Relaxed point defects in InAlSb2 (Pmc21)

Each is one defect in a periodic cell, named by the atoms that it adds and removes. Nearby atoms may have rearranged, and its site needn't be the most stable one. Unless it was free, the lattice is the bulk crystal's, which may come from another functional.

Sb in place of one Al atom (Al23In24Sb49, charge +2), relaxed in r2SCAN+rVV10:
96
Lattice="13.3708 -7.736 0 13.3708 7.736 0 0 -7.736 14.7269" pbc="T T T"
In 13.363 2.539 0.005
In 17.835 2.543 0.004
In 8.917 2.552 0.005
In 22.281 2.552 0.006
Sb 2.227 -1.196 2.661
Sb 6.686 -1.189 2.664
Sb 11.119 -1.183 2.658
Sb 15.598 -1.194 2.651
Sb 20.074 -1.182 2.661
Sb 24.51 -1.194 2.663
Sb 13.369 -5.257 2.828
Sb 17.831 -5.259 2.826
Sb 8.915 -5.239 2.828
Sb 8.917 2.497 2.828
Sb 13.366 2.506 2.835
Sb 17.835 2.508 2.833
In 13.361 -2.557 3.588
In 17.833 -2.559 3.589
Al 15.601 1.27 3.601
Al 11.134 -6.47 3.664
Al 15.6 -6.471 3.658
In 8.904 -2.561 3.681
In 22.29 -2.561 3.681
In 4.46 -2.543 3.682
Al 6.696 1.27 3.666
Al 11.141 1.275 3.661
Al 20.059 1.277 3.662
In 13.366 5.191 3.685
Sb 15.598 -6.575 6.33
Sb 6.693 -6.542 6.333
Sb 11.123 -6.544 6.337
Sb 20.068 -6.542 6.339
Sb 11.13 1.194 6.332
Sb 15.597 1.372 6.311
Sb 13.368 -10.222 6.509
Sb 13.255 -2.595 6.457
Sb 17.944 -2.593 6.457
Sb 4.46 -2.489 6.505
Sb 8.918 -2.509 6.503
Sb 22.282 -2.51 6.504
Al 11.134 -9.008 7.359
Al 15.601 -9.026 7.368
In 13.38 -5.284 7.412
In 17.813 -5.28 7.414
In 8.912 -5.183 7.386
In 22.281 -5.185 7.386
In 4.538 -5.147 7.417
Al 6.692 -1.273 7.358
Sb 15.598 -1.257 7.369
Al 11.096 -1.233 7.386
Al 20.104 -1.233 7.386
In 13.285 2.589 7.417
Sb 6.703 -8.913 10.039
Sb 11.137 -8.931 10.024
Sb 15.6 -8.932 10.032
Sb 20.06 -8.928 10.023
Sb 11.122 -1.178 10.039
Sb 13.352 -12.96 10.216
Sb 13.372 -5.263 10.214
Sb 17.828 -5.266 10.215
Sb 4.479 -5.22 10.217
Sb 8.917 -5.238 10.198
Sb 22.285 -5.237 10.198
Sb 15.599 -1.202 10.221
Al 11.13 -6.479 11.042
Al 20.072 -6.478 11.042
Al 2.231 -6.378 11.043
In 8.927 -10.296 11.062
In 13.365 -10.268 11.062
In 17.834 -10.265 11.064
Al 6.698 -6.458 11.057
Al 15.599 -6.483 11.058
Al 24.502 -6.459 11.057
In 8.897 -2.56 11.061
In 13.281 -2.601 11.077
In 17.916 -2.603 11.076
Sb 2.229 -6.55 13.709
Sb 6.691 -6.547 13.718
Sb 11.137 -6.548 13.708
Sb 15.6 -6.543 13.723
Sb 20.06 -6.547 13.708
Sb 24.507 -6.549 13.719
Sb 8.913 -10.237 13.879
Sb 13.366 -10.239 13.883
Sb 17.834 -10.235 13.885
Sb 8.914 -2.501 13.879
Sb 13.369 -2.504 13.894
Sb 17.831 -2.5 13.893
In 13.363 -12.925 14.725
Al 2.228 -9.011 14.717
Al 6.694 -9.006 14.719
Al 11.138 -9.008 14.71
Al 15.599 -9.014 14.694
Al 20.062 -9.005 14.713
Al 24.506 -9.009 14.719
In 4.464 -5.186 14.724

Sb in place of one In atom (Al24In23Sb49, charge +2), relaxed in r2SCAN+rVV10:
96
Lattice="13.3708 -7.736 0 13.3708 7.736 0 0 -7.736 14.7269" pbc="T T T"
Al 6.67 -1.254 0.003
Al 11.086 -1.264 0.027
Al 15.657 -1.264 0.027
Al 20.073 -1.254 0.002
In 8.92 2.556 0.012
In 13.37 2.55 0.024
In 17.821 2.556 0.012
Al 11.172 6.422 0.029
Al 15.572 6.422 0.03
In 8.861 -5.117 0.052
In 17.88 -5.116 0.053
Sb 2.229 -1.218 2.682
Sb 6.68 -1.181 2.666
Sb 11.116 -1.177 2.681
Sb 15.625 -1.177 2.681
Sb 20.061 -1.181 2.665
Sb 24.512 -1.217 2.681
Sb 8.918 2.507 2.828
Sb 13.372 2.5 2.838
Sb 17.826 2.506 2.829
Sb 8.894 -5.219 2.854
Sb 13.373 -5.229 2.884
Sb 17.852 -5.218 2.855
Al 11.088 -6.498 3.657
Al 15.659 -6.498 3.658
In 4.475 -2.558 3.704
In 22.266 -2.557 3.703
In 8.895 -2.536 3.714
In 13.371 -2.472 3.688
In 17.846 -2.535 3.715
Al 6.706 1.272 3.682
Al 11.142 1.291 3.678
Al 15.603 1.291 3.679
Al 20.04 1.272 3.681
In 13.37 5.173 3.713
Sb 6.686 -6.54 6.347
Sb 11.152 -6.531 6.331
Sb 15.59 -6.531 6.331
Sb 20.056 -6.54 6.348
Sb 11.136 1.196 6.346
Sb 15.606 1.196 6.346
Sb 13.372 -10.224 6.53
Sb 4.46 -2.495 6.522
Sb 8.911 -2.49 6.529
Sb 13.372 -2.5 6.515
Sb 17.834 -2.489 6.53
Sb 22.284 -2.495 6.521
Al 11.14 -9 7.341
Al 15.604 -9 7.342
Al 11.14 -1.262 7.349
Al 15.604 -1.261 7.349
In 13.37 2.553 7.341
In 4.459 -5.18 7.373
In 8.912 -5.178 7.363
In 13.371 -5.18 7.387
In 17.829 -5.178 7.363
In 22.283 -5.18 7.373
Al 6.683 -1.262 7.356
Al 20.062 -1.262 7.356
Sb 6.68 -8.915 10.026
Sb 11.128 -8.91 10.02
Sb 15.613 -8.91 10.021
Sb 20.061 -8.915 10.026
Sb 11.141 -1.191 10.03
Sb 15.599 -1.19 10.029
Sb 13.372 -12.968 10.178
Sb 4.46 -5.232 10.204
Sb 8.917 -5.236 10.191
Sb 13.372 -5.239 10.206
Sb 17.827 -5.235 10.191
Sb 22.284 -5.232 10.203
In 8.904 -10.28 11.032
In 13.37 -10.283 10.967
In 17.836 -10.28 11.032
Al 2.219 -6.452 10.991
Al 6.689 -6.458 11.03
Al 11.141 -6.456 11.037
Al 15.603 -6.456 11.037
Al 20.055 -6.458 11.03
Al 24.525 -6.452 10.991
In 8.907 -2.552 11.037
In 17.833 -2.552 11.038
In 13.37 -2.549 11.038
Sb 2.281 -6.552 13.717
Sb 11.157 -6.554 13.708
Sb 15.583 -6.553 13.708
Sb 24.462 -6.553 13.717
Sb 6.675 -6.533 13.705
Sb 20.066 -6.533 13.704
Sb 13.372 -10.168 13.844
Sb 8.89 -10.208 13.856
Sb 17.853 -10.208 13.857
Sb 8.927 -2.475 13.863
Sb 13.372 -2.513 13.863
Sb 17.816 -2.475 13.864
Sb 13.371 -12.916 14.724

One interstitial Al atom (Al25In24Sb48, charge +3), relaxed in r2SCAN+rVV10:
97
Lattice="13.3708 -7.736 0 13.3708 7.736 0 0 -7.736 14.7269" pbc="T T T"
In 13.364 -5.204 0.004
In 4.441 2.559 0
In 8.856 2.56 0.017
In 13.413 2.576 0.023
Sb 2.239 -1.166 2.642
Sb 6.666 -1.161 2.646
Sb 20.047 -1.18 2.625
Sb 24.501 -1.22 2.643
Sb 11.158 -1.166 2.654
Sb 15.6 -1.175 2.655
Sb 8.849 -5.187 2.813
Sb 13.355 -5.213 2.841
Sb 17.804 -5.214 2.818
Sb 8.885 2.517 2.83
Sb 13.365 2.514 2.835
Sb 17.802 2.516 2.811
Al 11.079 -6.452 3.461
In 8.91 -2.495 3.628
Al 11.126 1.303 3.637
Al 20.015 1.275 3.621
In 13.395 5.203 3.64
Al 15.587 -6.452 3.653
In 4.456 -2.541 3.656
In 13.378 -2.525 3.675
In 17.827 -2.534 3.662
In 22.253 -2.538 3.662
Al 6.653 1.295 3.654
Al 15.59 1.283 3.656
Sb 6.611 -6.586 6.301
Sb 11.202 -6.535 6.259
Sb 15.606 -6.544 6.325
Sb 20.036 -6.531 6.322
Sb 11.132 1.215 6.306
Sb 15.6 1.18 6.323
Sb 13.47 -10.272 6.468
Sb 4.48 -2.5 6.477
Sb 13.406 -2.477 6.495
Sb 17.853 -2.495 6.485
Sb 22.296 -2.519 6.491
Sb 8.951 -2.347 6.46
Al 11.218 -9.145 7.245
In 8.732 -5.014 7.151
Al 15.649 -8.997 7.333
Al 15.642 -1.267 7.348
Al 20.077 -1.293 7.35
Al 6.664 -1.243 7.337
Al 11.213 -1.224 7.34
In 13.373 2.521 7.341
In 4.422 -5.168 7.359
In 17.823 -5.168 7.361
In 22.27 -5.206 7.357
In 13.441 -5.136 7.39
Al 10.297 -6.886 8.715
Sb 6.66 -8.923 10.01
Sb 15.652 -8.877 9.996
Sb 20.036 -8.903 10.002
Sb 15.613 -1.162 10.012
Sb 11.214 -1.123 10
Sb 11.15 -8.984 10.076
Sb 13.377 -12.969 10.163
Sb 4.469 -5.212 10.176
Sb 8.912 -5.175 10.225
Sb 13.4 -5.197 10.215
Sb 17.839 -5.214 10.179
Sb 22.294 -5.231 10.176
Al 6.647 -6.493 11.043
Al 2.247 -6.444 11.034
Al 15.634 -6.439 11.049
Al 20.059 -6.439 11.032
In 8.959 -2.355 11.04
In 8.817 -10.313 11.088
In 13.57 -10.339 11.096
In 17.84 -10.282 11.072
Al 24.52 -6.415 11.055
In 13.401 -2.5 11.075
In 17.806 -2.545 11.064
Al 11.262 -6.41 11.24
Sb 2.225 -6.536 13.697
Sb 6.664 -6.546 13.7
Sb 15.599 -6.546 13.704
Sb 20.042 -6.544 13.694
Sb 24.503 -6.546 13.716
Sb 11.134 -6.537 13.848
Sb 8.902 -10.236 13.893
Sb 13.371 -10.241 13.897
Sb 17.822 -10.232 13.88
Sb 8.911 -2.512 13.851
Sb 13.38 -2.489 13.884
Sb 17.826 -2.498 13.875
Al 2.238 -8.993 14.701
Al 6.671 -9.004 14.709
Al 11.135 -9.042 14.721
Al 15.604 -8.998 14.717
Al 20.052 -9.005 14.682
In 17.823 -5.181 14.721
In 22.264 -5.194 14.709
Al 11.14 -1.28 14.689

In in place of one Sb atom (Al24In25Sb47, charge -2), relaxed in r2SCAN+rVV10:
96
Lattice="13.3708 -7.736 0 13.3708 7.736 0 0 -7.736 14.7269" pbc="T T T"
Al 6.696 -1.275 0.003
Al 11.165 -1.278 0.009
Al 15.578 -1.277 0.009
Al 20.047 -1.275 0.003
Al 2.23 -1.244 0.003
Al 24.513 -1.243 0.003
In 4.419 2.519 0.024
In 8.913 2.546 0.012
In 13.37 2.549 0.017
In 17.828 2.546 0.012
In 22.322 2.519 0.023
In 13.371 -5.172 0.201
Sb 2.262 -1.192 2.68
Sb 6.697 -1.206 2.677
Sb 11.187 -1.185 2.678
Sb 15.551 -1.185 2.678
Sb 20.041 -1.207 2.676
Sb 24.476 -1.192 2.68
Sb 8.87 -5.268 2.847
Sb 17.871 -5.268 2.848
Sb 8.929 2.472 2.838
Sb 13.371 2.508 2.846
Sb 17.812 2.472 2.838
In 13.371 -5.36 2.918
In 13.369 -2.736 3.629
Al 11.146 -6.438 3.663
Al 15.595 -6.438 3.664
In 4.462 -2.582 3.671
In 8.952 -2.566 3.659
In 17.786 -2.566 3.659
In 22.276 -2.582 3.671
Al 6.713 1.257 3.671
Al 11.149 1.258 3.671
Al 15.592 1.258 3.671
Al 20.028 1.257 3.67
In 13.369 5.216 3.672
Sb 6.685 -6.557 6.352
Sb 11.121 -6.566 6.353
Sb 15.618 -6.565 6.354
Sb 20.055 -6.557 6.352
Sb 11.143 1.176 6.352
Sb 15.596 1.176 6.353
Sb 13.371 -10.234 6.516
Sb 4.46 -2.507 6.51
Sb 8.923 -2.515 6.505
Sb 13.371 -2.475 6.491
Sb 17.819 -2.515 6.505
Sb 22.281 -2.507 6.51
In 13.369 -5.177 7.323
Al 11.135 -9.008 7.368
Al 15.607 -9.008 7.368
In 4.455 -5.194 7.368
In 8.921 -5.2 7.389
In 17.818 -5.201 7.389
In 22.285 -5.194 7.369
Al 6.696 -1.289 7.355
Al 11.156 -1.293 7.365
Al 15.585 -1.293 7.365
Al 20.046 -1.289 7.355
In 13.37 2.547 7.383
Sb 6.688 -8.929 10.035
Sb 11.136 -8.936 10.036
Sb 15.604 -8.935 10.036
Sb 20.052 -8.929 10.035
Sb 11.137 -1.2 10.035
Sb 15.602 -1.199 10.035
Sb 13.372 -12.982 10.206
Sb 4.461 -5.238 10.194
Sb 8.913 -5.236 10.218
Sb 13.372 -5.242 10.173
Sb 17.831 -5.235 10.217
Sb 22.282 -5.238 10.194
Al 2.241 -6.478 11.047
Al 6.685 -6.467 11.05
Al 11.151 -6.468 11.041
Al 15.593 -6.467 11.041
Al 20.058 -6.467 11.05
Al 24.502 -6.478 11.047
In 8.914 -10.293 11.079
In 13.37 -10.282 11.07
In 17.826 -10.293 11.078
In 13.37 -2.563 11.064
In 8.911 -2.549 11.076
In 17.829 -2.548 11.076
Sb 11.142 -6.551 13.713
Sb 15.598 -6.551 13.712
Sb 2.181 -6.53 13.693
Sb 6.676 -6.546 13.719
Sb 20.065 -6.546 13.719
Sb 24.56 -6.53 13.693
Sb 13.372 -10.261 13.868
Sb 8.925 -10.249 13.903
Sb 17.819 -10.25 13.903
Sb 8.914 -2.495 13.899
Sb 13.371 -2.497 13.894
Sb 17.829 -2.495 13.899

Al in place of one Sb atom (Al25In24Sb47, charge -2), relaxed in r2SCAN+rVV10:
96
Lattice="13.3708 -7.736 0 13.3708 7.736 0 0 -7.736 14.7269" pbc="T T T"
Al 6.695 -1.275 0.001
Al 11.168 -1.283 0.013
Al 15.575 -1.283 0.013
Al 20.048 -1.275 0.001
Al 2.23 -1.244 0.005
Al 24.513 -1.243 0.005
In 4.416 2.521 0.025
In 8.911 2.546 0.011
In 13.37 2.548 0.013
In 17.829 2.546 0.011
In 22.324 2.521 0.024
In 13.371 -5.182 0.276
Sb 2.252 -1.175 2.681
Sb 6.695 -1.205 2.676
Sb 11.201 -1.204 2.683
Sb 15.536 -1.204 2.683
Sb 20.043 -1.205 2.675
Sb 24.485 -1.176 2.681
Sb 8.901 -5.269 2.849
Sb 17.84 -5.269 2.85
Sb 8.924 2.474 2.839
Sb 13.37 2.504 2.843
Sb 17.816 2.474 2.839
Al 13.37 -5.326 2.894
Al 11.221 -6.402 3.638
Al 15.519 -6.402 3.639
In 13.369 -2.81 3.608
In 4.453 -2.573 3.673
In 8.951 -2.566 3.656
In 17.786 -2.566 3.655
In 22.284 -2.573 3.673
Al 11.149 1.247 3.667
Al 15.591 1.247 3.668
Al 6.694 1.263 3.668
Al 20.046 1.263 3.668
In 13.369 5.212 3.665
Sb 11.133 -6.559 6.337
Sb 15.605 -6.56 6.338
Sb 11.142 1.175 6.349
Sb 15.597 1.175 6.35
Sb 6.686 -6.554 6.351
Sb 20.053 -6.554 6.351
Sb 13.371 -10.236 6.511
Sb 4.457 -2.506 6.511
Sb 8.922 -2.512 6.503
Sb 13.371 -2.487 6.472
Sb 17.819 -2.512 6.503
Sb 22.283 -2.506 6.512
In 13.369 -5.177 7.341
Al 11.139 -9.001 7.362
Al 15.602 -9.002 7.362
In 4.454 -5.194 7.372
In 8.928 -5.2 7.38
In 17.81 -5.2 7.379
In 22.285 -5.194 7.372
Al 6.694 -1.286 7.353
Al 11.16 -1.295 7.358
Al 15.581 -1.296 7.359
Al 20.047 -1.286 7.354
In 13.369 2.546 7.379
Sb 6.687 -8.93 10.035
Sb 11.14 -8.936 10.034
Sb 15.599 -8.936 10.034
Sb 20.052 -8.93 10.034
Sb 11.141 -1.197 10.033
Sb 15.599 -1.197 10.033
Sb 13.371 -12.982 10.202
Sb 4.456 -5.24 10.2
Sb 8.913 -5.237 10.211
Sb 13.371 -5.244 10.185
Sb 17.828 -5.237 10.21
Sb 22.286 -5.241 10.2
Al 6.685 -6.467 11.049
Al 11.148 -6.47 11.045
Al 15.594 -6.47 11.045
Al 20.057 -6.467 11.048
In 8.915 -10.293 11.077
In 13.369 -10.288 11.078
In 17.824 -10.292 11.078
Al 2.233 -6.477 11.058
Al 24.509 -6.477 11.058
In 13.37 -2.563 11.067
In 17.825 -2.55 11.072
In 8.913 -2.55 11.072
Sb 11.141 -6.555 13.716
Sb 15.6 -6.555 13.716
Sb 2.167 -6.523 13.709
Sb 6.673 -6.545 13.719
Sb 20.067 -6.545 13.719
Sb 24.574 -6.523 13.71
Sb 13.371 -10.283 13.882
Sb 8.925 -10.248 13.902
Sb 17.818 -10.248 13.903
Sb 8.915 -2.495 13.895
Sb 13.371 -2.496 13.896
Sb 17.828 -2.495 13.896
